Relaxed crystal structures

Al3NbO6 (R-3m), relaxed in r2SCAN:
{"group": "R-3m", "cell": {"a": 2.998, "c": 37.087}, "sites": [["Al", "3a", 0, 0, 0], ["Al", "6c", 0, 0, 0.4109], ["Nb", "3b", 0, 0, 0.5], ["O", "6c", 0, 0, 0.0785], ["O", "6c", 0, 0, 0.2017], ["O", "6c", 0, 0, 0.3588]]}

Al3NbO6 (P-1), relaxed in r2SCAN:
{"group": "P-1", "cell": {"a": 10.952, "b": 5.293, "c": 5.295, "alpha": 54.07, "beta": 53.57, "gamma": 54.65}, "sites": [["Nb", "2i", 0.935, 0.3614, 0.3055], ["Al", "2i", 0.4288, 0.3509, 0.3546], ["Al", "2i", 0.8096, 0.1688, 0.1381], ["Al", "2i", 0.3378, 0.1345, 0.1594], ["O", "2i", 0.0201, 0.9286, 0.24], ["O", "2i", 0.5288, 0.9413, 0.2481], ["O", "2i", 0.24, 0.2158, 0.5711], ["O", "2i", 0.7089, 0.2555, 0.5525], ["O", "2i", 0.8458, 0.5762, 0.9299], ["O", "2i", 0.3799, 0.5521, 0.9556]]}

Al3NbO6 (P21/m), relaxed in r2SCAN:
{"group": "P2_1/m", "cell": {"a": 12.45, "b": 2.941, "c": 5.814, "beta": 105.71}, "sites": [["Nb", "2e", 0.082, 0.25, 0.6464], ["Al", "2e", 0.8151, 0.25, 0.8033], ["Al", "2e", 0.3486, 0.75, 0.7908], ["Al", "2e", 0.5839, 0.75, 0.6888], ["O", "2e", 0.8975, 0.25, 0.0949], ["O", "2e", 0.263, 0.25, 0.2508], ["O", "2e", 0.573, 0.25, 0.435], ["O", "2e", 0.415, 0.75, 0.1052], ["O", "2e", 0.7331, 0.75, 0.2636], ["O", "2e", 0.098, 0.75, 0.3892]]}

Al3NbO6 (P63/mmc), relaxed in r2SCAN:
{"group": "P6_3/mmc", "cell": {"a": 5.686, "c": 28.236}, "sites": [["Nb", "2b", 0, 0, 0.25], ["Nb", "6h", 0.5002, 0.0004, 0.25], ["Al", "4f", "1/3", "2/3", 0.0205], ["Al", "12k", 0.8421, 0.6842, 0.0764], ["Al", "4f", "1/3", "2/3", 0.1365], ["Al", "4f", "2/3", "1/3", 0.1593], ["O", "4f", "2/3", "1/3", 0.0442], ["O", "12k", 0.1697, 0.3394, 0.0441], ["O", "4e", 0, 0, 0.11], ["O", "12k", 0.5126, 0.0252, 0.1201], ["O", "4f", "1/3", "2/3", 0.2015], ["O", "12k", 0.8232, 0.6464, 0.203]]}

Al3NbO6 (Cmcm), relaxed in r2SCAN:
{"group": "Cmcm", "cell": {"a": 8.63, "b": 4.987, "c": 27.779}, "sites": [["Nb", "4c", 0, -0.0108, 0.25], ["Nb", "8g", 0.3368, -0.0002, 0.25], ["Al", "4a", 0, 0, 0], ["Al", "8e", 0.3305, 0, 0], ["Al", "8f", 0, 0.6576, 0.0834], ["Al", "16h", 0.334, 0.6629, 0.1367], ["O", "8f", 0, 0.369, 0.0386], ["O", "16h", 0.3456, 0.3226, 0.0342], ["O", "8f", 0, 0.9858, 0.118], ["O", "16h", 0.1634, 0.501, 0.1186], ["O", "8f", 0, 0.6629, 0.2054], ["O", "16h", 0.3337, 0.663, 0.2012]]}

Al3NbO6 (C2/c), no spin, relaxed in r2SCAN:
{"group": "C2/c", "cell": {"a": 8.637, "b": 4.991, "c": 28.239, "beta": 101.76}, "sites": [["Nb", "4e", 0, 0.5116, 0.25], ["Nb", "8f", 0.1653, 0.0076, 0.25], ["Al", "4a", 0, 0, 0], ["Al", "8f", 0.3422, -0.0001, 0], ["Al", "8f", 0.1037, 0.3422, 0.1556], ["Al", "8f", 0.4006, 0.3429, 0.1022], ["Al", "8f", 0.7357, 0.3429, 0.1023], ["O", "8f", 0.0206, 0.321, 0.031], ["O", "8f", 0.3525, 0.339, 0.0372], ["O", "8f", 0.6972, 0.3389, 0.0373], ["O", "8f", 0.0801, 0.0167, 0.1203], ["O", "8f", 0.2423, 0.5055, 0.1206], ["O", "8f", 0.9186, 0.5058, 0.1206], ["O", "8f", 0.1356, 0.6506, 0.202], ["O", "8f", 0.2881, 0.1868, 0.2018], ["O", "8f", 0.98, 0.1897, 0.2019]]}

Al3NbO6 (C2/m), relaxed in r2SCAN:
{"group": "I2/m", "cell": {"a": 12.484, "b": 2.921, "c": 11.697, "beta": 106.34}, "sites": [["Nb", "4i", 0.3306, 0, 0.3266], ["Al", "4i", 0.0766, 0, 0.4085], ["Al", "4i", 0.3391, 0, 0.8403], ["Al", "4i", 0.0924, 0, 0.8885], ["O", "4i", 0.8421, 0, 0.9577], ["O", "4i", 0.8465, 0, 0.6957], ["O", "4i", 0.5114, 0, 0.3641], ["O", "4i", 0.843, 0, 0.4419], ["O", "4i", 0.8234, 0, 0.2171], ["O", "4i", 0.4953, 0, 0.8772]]}

Al3NbO6 (C2/m), relaxed in r2SCAN:
{"group": "C2/m", "cell": {"a": 4.993, "b": 8.644, "c": 28.191, "beta": 93.17}, "sites": [["Nb", "4i", 0.7729, 0, 0.3295], ["Nb", "8j", 0.7839, 0.337, 0.3295], ["Al", "2a", 0, 0, 0], ["Al", "4g", 0, 0.3425, 0], ["Al", "8j", 0.3755, 0.3324, 0.1003], ["Al", "4i", 0.3939, 0, 0.1591], ["Al", "8j", 0.412, 0.3333, 0.2179], ["Al", "8j", 0.4818, 0.3333, 0.4412], ["Al", "2d", 0, 0.5, 0.5], ["O", "4i", 0.3302, 0, 0.0303], ["O", "8j", 0.3506, 0.3275, 0.0366], ["O", "4i", 0.0545, 0, 0.1194], ["O", "8j", 0.5446, 0.1622, 0.1197], ["O", "4i", 0.7314, 0, 0.1987], ["O", "8j", 0.2431, 0.1627, 0.1985], ["O", "4i", 0.4331, 0, 0.2855], ["O", "8j", 0.4319, 0.3333, 0.2814], ["O", "4i", 0.4607, 0, 0.3736], ["O", "8j", 0.4619, 0.3334, 0.3776], ["O", "4i", 0.8133, 0, 0.4605], ["O", "8j", 0.325, 0.1627, 0.4605]]}

Al3NbO6 (P1), relaxed in r2SCAN:
{"group": "P1", "cell": {"a": 7.445, "b": 5.795, "c": 14.244, "alpha": 84.12, "beta": 91.66, "gamma": 78.82}, "sites": [["Nb", "1a", 0.389, 0.028, 0.5], ["Nb", "1a", 0.3879, 0.5281, 0.5008], ["Nb", "1a", 0.7151, 0.6962, 0.4964], ["Nb", "1a", 0.716, 0.2007, 0.4868], ["Nb", "1a", 0.0507, 0.8629, 0.5002], ["Nb", "1a", 0.0534, 0.3628, 0.4936], ["Al", "1a", 0.7686, 0.0487, 0.0369], ["Al", "1a", 0.7669, 0.5475, 0.0366], ["Al", "1a", 0.2231, 0.9544, 0.9562], ["Al", "1a", 0.2251, 0.4554, 0.9565], ["Al", "1a", 0.4651, 0.8453, 0.1534], ["Al", "1a", 0.4618, 0.3424, 0.1641], ["Al", "1a", 0.5258, 0.1583, 0.8395], ["Al", "1a", 0.5294, 0.6607, 0.8287], ["Al", "1a", 0.107, 0.1891, 0.1532], ["Al", "1a", 0.1067, 0.68, 0.1531], ["Al", "1a", 0.8852, 0.8131, 0.8404], ["Al", "1a", 0.8855, 0.3234, 0.8403], ["Al", "1a", 0.7967, 0.9802, 0.2752], ["Al", "1a", 0.7985, 0.4838, 0.2715], ["Al", "1a", 0.1955, 0.0225, 0.717], ["Al", "1a", 0.1919, 0.5208, 0.7197], ["Al", "1a", 0.2621, 0.8546, 0.3164], ["Al", "1a", 0.732, 0.1463, 0.6791], ["O", "1a", 0.2175, 0.9246, 0.0812], ["O", "1a", 0.2275, 0.422, 0.0846], ["O", "1a", 0.7747, 0.0784, 0.9119], ["O", "1a", 0.7644, 0.581, 0.9086], ["O", "1a", 0.5549, 0.0919, 0.089], ["O", "1a", 0.5556, 0.5845, 0.0904], ["O", "1a", 0.4362, 0.9117, 0.9034], ["O", "1a", 0.4362, 0.4186, 0.9024], ["O", "1a", 0.8898, 0.2577, 0.0742], ["O", "1a", 0.8889, 0.7592, 0.0737], ["O", "1a", 0.1021, 0.7451, 0.9189], ["O", "1a", 0.1032, 0.2439, 0.9192], ["O", "1a", 0.3362, 0.0867, 0.2243], ["O", "1a", 0.336, 0.6327, 0.2247], ["O", "1a", 0.6559, 0.9159, 0.7691], ["O", "1a", 0.6565, 0.3702, 0.7685], ["O", "1a", 0.0273, 0.9347, 0.2329], ["O", "1a", 0.0116, 0.4413, 0.2198], ["O", "1a", 0.9646, 0.0683, 0.7599], ["O", "1a", 0.98, 0.562, 0.773], ["O", "1a", 0.6784, 0.7722, 0.2388], ["O", "1a", 0.6764, 0.2683, 0.2426], ["O", "1a", 0.313, 0.2322, 0.7528], ["O", "1a", 0.3148, 0.7345, 0.7501], ["O", "1a", 0.8233, 0.9383, 0.3996], ["O", "1a", 0.8235, 0.4514, 0.3969], ["O", "1a", 0.1693, 0.0633, 0.5927], ["O", "1a", 0.1666, 0.556, 0.5943], ["O", "1a", 0.471, 0.7817, 0.4025], ["O", "1a", 0.479, 0.2787, 0.41], ["O", "1a", 0.5254, 0.2217, 0.5914], ["O", "1a", 0.5086, 0.7266, 0.5852], ["O", "1a", 0.1616, 0.0864, 0.4032], ["O", "1a", 0.1617, 0.6299, 0.4041], ["O", "1a", 0.8289, 0.9175, 0.5891], ["O", "1a", 0.8332, 0.375, 0.5866]]}

Al3NbO6 (P1), relaxed in r2SCAN:
{"group": "P1", "cell": {"a": 4.924, "b": 8.509, "c": 14.233, "alpha": 90.34, "beta": 82.44, "gamma": 90}, "sites": [["Nb", "1a", 0.333, 0, 0], ["Nb", "1a", 0.8372, 0.1634, 0.0041], ["Nb", "1a", 0.3303, 0.3352, 0.0047], ["Nb", "1a", 0.8294, 0.5, 0.0007], ["Nb", "1a", 0.3329, 0.665, -0.0033], ["Nb", "1a", 0.8399, 0.8366, -0.0036], ["Al", "1a", 0.5914, 0.6796, 0.1795], ["Al", "1a", 0.9349, 0.3415, 0.224], ["Al", "1a", 0.4322, 0.1489, 0.2243], ["Al", "1a", 0.8948, 0.0141, 0.3397], ["Al", "1a", 0.3866, 0.4819, 0.3438], ["Al", "1a", 0.8987, 0.6642, 0.3382], ["Al", "1a", 0.3812, 0.8336, 0.3473], ["Al", "1a", 0.8454, 0.3438, 0.4631], ["Al", "1a", 0.3446, 0.1527, 0.4636], ["Al", "1a", 0.2034, 0.6517, 0.5279], ["Al", "1a", 0.7018, 0.8461, 0.5263], ["Al", "1a", 0.1438, 0.9741, 0.6591], ["Al", "1a", 0.6437, 0.1554, 0.658], ["Al", "1a", 0.1522, 0.3353, 0.6621], ["Al", "1a", 0.6383, 0.5199, 0.6545], ["Al", "1a", 0.1014, 0.6533, 0.7758], ["Al", "1a", 0.5971, 0.8477, 0.7749], ["Al", "1a", 0.7268, 0.3226, 0.8181], ["O", "1a", 0.9722, -0.003, 0.0888], ["O", "1a", 0.462, 0.1637, 0.0995], ["O", "1a", 0.9605, 0.3375, 0.0999], ["O", "1a", 0.471, 0.5162, 0.0971], ["O", "1a", 0.9388, 0.6694, 0.0946], ["O", "1a", 0.4755, 0.8237, 0.0932], ["O", "1a", 0.245, 0.9933, 0.279], ["O", "1a", 0.761, 0.1641, 0.2614], ["O", "1a", 0.2611, 0.3306, 0.2613], ["O", "1a", 0.7361, 0.511, 0.2658], ["O", "1a", 0.2676, 0.6608, 0.2726], ["O", "1a", 0.723, 0.8147, 0.272], ["O", "1a", 0.5545, 0.9863, 0.4213], ["O", "1a", 0.0216, 0.1679, 0.4229], ["O", "1a", 0.5226, 0.3291, 0.4212], ["O", "1a", 0.0396, 0.5084, 0.4152], ["O", "1a", 0.4968, 0.6629, 0.421], ["O", "1a", 0.0032, 0.8286, 0.4139], ["O", "1a", 0.8477, 0, 0.5897], ["O", "1a", 0.333, 0.1634, 0.5882], ["O", "1a", 0.8383, 0.3418, 0.5858], ["O", "1a", 0.3298, 0.4976, 0.5934], ["O", "1a", 0.8389, 0.6667, 0.574], ["O", "1a", 0.3376, 0.831, 0.5734], ["O", "1a", 0.435, 0.0034, 0.7274], ["O", "1a", 0.9285, 0.1836, 0.7305], ["O", "1a", 0.4724, 0.3348, 0.7275], ["O", "1a", 0.9251, 0.4852, 0.74], ["O", "1a", 0.4561, 0.6662, 0.7415], ["O", "1a", 0.9538, 0.8294, 0.7416], ["O", "1a", 0.0388, 0.0031, 0.9124], ["O", "1a", 0.5462, 0.178, 0.9084], ["O", "1a", 0.0116, 0.331, 0.9083], ["O", "1a", 0.5423, 0.4843, 0.9057], ["O", "1a", 0.0368, 0.6613, 0.902], ["O", "1a", 0.5369, 0.8356, 0.902]]}

Al3NbO6 (R-3m), relaxed in r2SCAN:
{"group": "R-3m", "cell": {"a": 5.689, "c": 84.394}, "sites": [["Nb", "6c", "2/3", "1/3", 0.0299], ["Nb", "18h", 0.1674, 0.8326, 0.03], ["Al", "3a", 0, 0, 0], ["Al", "6c", 0, 0, 0.0594], ["Al", "6c", "1/3", "2/3", 0.0674], ["Al", "18h", 0.8254, 0.1746, 0.0876], ["Al", "6c", "1/3", "2/3", 0.1055], ["Al", "6c", 0, 0, 0.1203], ["Al", "18h", 0.5036, 0.4964, 0.1386], ["Al", "6c", 0, 0, 0.159], ["Al", "3b", 0, 0, 0.5], ["O", "6c", "1/3", "2/3", 0.0158], ["O", "18h", 0.8443, 0.1557, 0.0141], ["O", "6c", "1/3", "2/3", 0.0466], ["O", "18h", 0.8436, 0.1564, 0.0462], ["O", "6c", "2/3", "1/3", 0.077], ["O", "18h", 0.1542, 0.8458, 0.0742], ["O", "6c", 0, 0, 0.0994], ["O", "18h", 0.5005, 0.4995, 0.0996], ["O", "6c", "1/3", "2/3", 0.1281], ["O", "18h", 0.8356, 0.1644, 0.1293], ["O", "6c", "2/3", "1/3", 0.1527], ["O", "18h", 0.1796, 0.8204, 0.1533]]}

Al3NbO6 (P1), relaxed in r2SCAN:
{"group": "P1", "cell": {"a": 4.854, "b": 8.47, "c": 13.94, "alpha": 89.67, "beta": 97.33, "gamma": 90.08}, "sites": [["Nb", "1a", 0.333, 0, 0], ["Nb", "1a", 0.8344, 0.169, 0.0008], ["Nb", "1a", 0.3428, 0.3362, -0.0068], ["Nb", "1a", 0.842, 0.5009, 0.0063], ["Nb", "1a", 0.3426, 0.6702, 0.0052], ["Nb", "1a", 0.8471, 0.8338, 0.0116], ["Al", "1a", 0.7473, -0.022, 0.2163], ["Al", "1a", 0.2496, 0.5253, 0.2154], ["Al", "1a", 0.2395, 0.1744, 0.1857], ["Al", "1a", 0.3108, 0.163, 0.3735], ["Al", "1a", 0.8048, 0.665, 0.3467], ["Al", "1a", 0.7918, 0.3349, 0.3232], ["Al", "1a", 0.2963, 0.8322, 0.3333], ["Al", "1a", 0.8632, 0.3303, 0.5153], ["Al", "1a", 0.373, 0.8275, 0.5236], ["Al", "1a", 0.8482, -0.0041, 0.4831], ["Al", "1a", 0.3518, 0.5029, 0.4753], ["Al", "1a", 0.937, -0.0107, 0.6719], ["Al", "1a", 0.4074, 0.4888, 0.6618], ["Al", "1a", 0.3976, 0.1634, 0.6434], ["Al", "1a", 0.9322, 0.6591, 0.6458], ["Al", "1a", 0.954, 0.3314, 0.7701], ["Al", "1a", 0.5991, 0.6719, 0.8075], ["Al", "1a", 0.5953, 0.0022, 0.8102], ["O", "1a", 0.0367, 0.0151, 0.1047], ["O", "1a", 0.5215, 0.1647, 0.0974], ["O", "1a", 0.062, 0.3277, 0.097], ["O", "1a", 0.5237, 0.4962, 0.0947], ["O", "1a", 0.0616, 0.6525, 0.1038], ["O", "1a", 0.5524, 0.853, 0.1047], ["O", "1a", 0.4245, 0.0195, 0.266], ["O", "1a", 0.9525, 0.1624, 0.2618], ["O", "1a", 0.4199, 0.3286, 0.2602], ["O", "1a", 0.9398, 0.5035, 0.2699], ["O", "1a", 0.4563, 0.6753, 0.2721], ["O", "1a", 0.9443, 0.827, 0.2734], ["O", "1a", 0.1792, 0.9863, 0.4265], ["O", "1a", 0.6779, 0.1789, 0.4199], ["O", "1a", 0.1383, 0.3287, 0.4227], ["O", "1a", 0.6738, 0.4807, 0.4182], ["O", "1a", 0.1739, 0.6815, 0.4248], ["O", "1a", 0.6348, 0.835, 0.4225], ["O", "1a", 0.5843, -0.0031, 0.5794], ["O", "1a", 0.0349, 0.1484, 0.5756], ["O", "1a", 0.5459, 0.3392, 0.5788], ["O", "1a", 0.0761, 0.4968, 0.5737], ["O", "1a", 0.5525, 0.6465, 0.5774], ["O", "1a", 0.0412, 0.8399, 0.5829], ["O", "1a", 0.2831, 0.0169, 0.7308], ["O", "1a", 0.7606, 0.1523, 0.7375], ["O", "1a", 0.2708, 0.3239, 0.7243], ["O", "1a", 0.7634, 0.5136, 0.7368], ["O", "1a", 0.2722, 0.6449, 0.731], ["O", "1a", 0.7665, 0.8359, 0.7467], ["O", "1a", 0.9487, -0.0013, 0.9097], ["O", "1a", 0.4794, 0.1544, 0.9026], ["O", "1a", 0.969, 0.3366, 0.9007], ["O", "1a", 0.4884, 0.5192, 0.9063], ["O", "1a", 0.9577, 0.6705, 0.914], ["O", "1a", 0.4927, 0.8347, 0.9019]]}

Al3NbO6 (Cmcm), no spin, relaxed in r2SCAN:
{"group": "Cmcm", "cell": {"a": 8.635, "b": 4.985, "c": 27.656}, "sites": [["Nb", "4c", 0, 0.6826, 0.25], ["Nb", "8g", 0.3301, 0.6728, 0.25], ["Al", "4a", 0, 0, 0], ["Al", "8e", 0.3421, 0, 0], ["Al", "8f", 0, 0.3422, 0.1559], ["Al", "16h", 0.3324, 0.3425, 0.1023], ["O", "8f", 0, 0.3208, 0.031], ["O", "16h", 0.3274, 0.3396, 0.0373], ["O", "8f", 0, 0.6662, 0.1198], ["O", "16h", 0.1624, 0.1791, 0.121], ["O", "8f", 0, 0.0345, 0.2021], ["O", "16h", 0.1537, 0.4967, 0.2019]]}

Al3NbO6 (C2/m), relaxed in r2SCAN:
{"group": "C2/m", "cell": {"a": 11.937, "b": 2.926, "c": 11.603, "beta": 99.74}, "sites": [["Nb", "4i", 0.3606, 0, 0.3116], ["Al", "4i", 0.1133, 0, 0.4133], ["Al", "4i", 0.356, 0, 0.8347], ["Al", "4i", 0.0843, 0, 0.9061], ["O", "4i", 0.8251, 0, 0.4358], ["O", "4i", 0.7997, 0, 0.1712], ["O", "4i", 0.5328, 0, 0.3949], ["O", "4i", 0.8821, 0, 0.9426], ["O", "4i", 0.8295, 0, 0.723], ["O", "4i", 0.5193, 0, 0.8422]]}

Al3NbO6 (C2/m), no spin, relaxed in r2SCAN:
{"group": "C2/m", "cell": {"a": 12.476, "b": 2.912, "c": 11.684, "beta": 105.51}, "sites": [["Nb", "4i", 0.3266, 0, 0.0791], ["Al", "4i", 0.08, 0, 0.1629], ["Al", "4i", 0.3451, 0, 0.5863], ["Al", "4i", 0.0899, 0, 0.6388], ["O", "4i", 0.834, 0, 0.2112], ["O", "4i", 0.8503, 0, 0.9499], ["O", "4i", 0.5011, 0, 0.1357], ["O", "4i", 0.8477, 0, 0.6865], ["O", "4i", 0.8249, 0, 0.4659], ["O", "4i", 0.506, 0, 0.6149]]}

Al3NbO6 (Cm), no spin, relaxed in r2SCAN:
{"group": "Cm", "cell": {"a": 5.02, "b": 8.61, "c": 14.039, "beta": 90.27}, "sites": [["Nb", "2a", 0.967, 0, 0.5], ["Nb", "4b", 0.467, 0.1868, 0.5001], ["Al", "2a", 0.0066, 0, 0.0125], ["Al", "4b", -0.0159, 0.331, -0.0043], ["Al", "2a", 0.6358, 0, 0.1647], ["Al", "2a", 0.2984, 0, 0.8344], ["Al", "4b", 0.6441, 0.3343, 0.2705], ["Al", "4b", 0.2902, 0.3351, 0.7296], ["O", "2a", 0.3442, 0, 0.0766], ["O", "2a", 0.5857, 0, 0.9199], ["O", "4b", 0.2983, 0.3479, 0.0681], ["O", "4b", 0.6489, 0.3445, 0.9345], ["O", "2a", 0.9648, 0, 0.2328], ["O", "2a", -0.0281, 0, 0.767], ["O", "4b", 0.4813, 0.1627, 0.2354], ["O", "4b", 0.4525, 0.1634, 0.7638], ["O", "2a", 0.6238, 0, 0.4254], ["O", "2a", 0.3102, 0, 0.5745], ["O", "4b", 0.6414, 0.3387, 0.3969], ["O", "4b", 0.2925, 0.3392, 0.603]]}

Al3NbO6 (P21/c), relaxed in r2SCAN:
{"group": "P2_1/c", "cell": {"a": 5.698, "b": 4.9, "c": 28.237, "beta": 95.69}, "sites": [["Al", "4e", 0.0245, 0.1612, 0.0774], ["Al", "4e", 0.1825, 0.1666, 0.3635], ["Al", "4e", 0.2398, 0.1774, 0.4785], ["Al", "4e", 0.2875, 0.6837, 0.0766], ["Al", "4e", 0.3265, 0.1809, 0.6586], ["Al", "4e", 0.4486, 0.6614, 0.4224], ["Nb", "4e", 0.1266, 0.008, 0.7533], ["Nb", "4e", 0.3747, 0.5168, 0.7497], ["O", "4e", 0.0262, 0.6625, 0.544], ["O", "4e", 0.0817, 0.0081, 0.6203], ["O", "4e", 0.1193, 0.1721, 0.2034], ["O", "4e", 0.1467, 0.1511, 0.2985], ["O", "4e", 0.1926, 0.5062, 0.3837], ["O", "4e", 0.2274, 0.6559, 0.9533], ["O", "4e", 0.271, 0.1552, 0.5425], ["O", "4e", 0.3052, 0.0323, 0.1139], ["O", "4e", 0.349, 0.6308, 0.2043], ["O", "4e", 0.4198, 0.6635, 0.2984], ["O", "4e", 0.4638, 0.5074, 0.8795], ["O", "4e", 0.4832, 0.1622, 0.9559]]}

Al3NbO6 (P1), no spin, relaxed in r2SCAN:
{"group": "P1", "cell": {"a": 7.435, "b": 5.776, "c": 14.2, "alpha": 85.02, "beta": 85.44, "gamma": 78.47}, "sites": [["Nb", "1a", 0.474, 0.006, 0.496], ["Nb", "1a", 0.4745, 0.5016, 0.4952], ["Nb", "1a", 0.8109, 0.6708, 0.4946], ["Nb", "1a", 0.8112, 0.1712, 0.4844], ["Nb", "1a", 0.1372, 0.8334, 0.506], ["Nb", "1a", 0.1409, 0.3386, 0.4934], ["Al", "1a", 0.7338, 0.0494, 0.0334], ["Al", "1a", 0.7427, 0.5447, 0.0325], ["Al", "1a", 0.2909, 0.2177, 0.9696], ["Al", "1a", 0.2909, 0.722, 0.9632], ["Al", "1a", 0.406, 0.8466, 0.1507], ["Al", "1a", 0.3972, 0.3479, 0.1641], ["Al", "1a", 0.0456, 0.1933, 0.1518], ["Al", "1a", 0.0489, 0.6822, 0.1474], ["Al", "1a", 0.7117, 0.9931, 0.2723], ["Al", "1a", 0.7132, 0.4972, 0.2702], ["Al", "1a", 0.1705, 0.8657, 0.3139], ["Al", "1a", 0.997, 0.0561, 0.8394], ["Al", "1a", 0.9931, 0.557, 0.8302], ["Al", "1a", 0.6289, 0.4018, 0.8398], ["Al", "1a", 0.6302, 0.8932, 0.8391], ["Al", "1a", 0.3247, 0.2478, 0.7162], ["Al", "1a", 0.3287, 0.7461, 0.7205], ["Al", "1a", 0.7918, 0.1409, 0.6792], ["O", "1a", 0.1906, 0.8974, 0.0711], ["O", "1a", 0.1901, 0.3986, 0.0811], ["O", "1a", 0.5019, 0.097, 0.084], ["O", "1a", 0.511, 0.5871, 0.0838], ["O", "1a", 0.8506, 0.2551, 0.0721], ["O", "1a", 0.8489, 0.7635, 0.0708], ["O", "1a", 0.2609, 0.0878, 0.2217], ["O", "1a", 0.2637, 0.6339, 0.2214], ["O", "1a", 0.9526, 0.944, 0.2281], ["O", "1a", 0.938, 0.4535, 0.2171], ["O", "1a", 0.6001, 0.7836, 0.2346], ["O", "1a", 0.5992, 0.2796, 0.238], ["O", "1a", 0.7077, 0.961, 0.3961], ["O", "1a", 0.7094, 0.4732, 0.3949], ["O", "1a", 0.3586, 0.801, 0.4043], ["O", "1a", 0.3747, 0.2972, 0.4085], ["O", "1a", 0.0551, 0.1059, 0.3991], ["O", "1a", 0.0511, 0.6524, 0.4005], ["O", "1a", 0.7357, 0.1019, 0.9106], ["O", "1a", 0.7495, 0.5977, 0.9072], ["O", "1a", 0.0874, 0.2718, 0.9032], ["O", "1a", 0.0869, 0.7657, 0.9004], ["O", "1a", 0.4161, 0.4402, 0.9234], ["O", "1a", 0.4184, 0.9454, 0.9216], ["O", "1a", 0.8641, 0.3287, 0.769], ["O", "1a", 0.8639, 0.8757, 0.7683], ["O", "1a", 0.5551, 0.1854, 0.7574], ["O", "1a", 0.5392, 0.6847, 0.7722], ["O", "1a", 0.2064, 0.0222, 0.7501], ["O", "1a", 0.2042, 0.5209, 0.7484], ["O", "1a", 0.3531, 0.2647, 0.5909], ["O", "1a", 0.3607, 0.7613, 0.5943], ["O", "1a", -0.0005, 0.1077, 0.5892], ["O", "1a", 0.0149, 0.5912, 0.5841], ["O", "1a", 0.6941, 0.4103, 0.585], ["O", "1a", 0.6944, 0.9522, 0.5865]]}
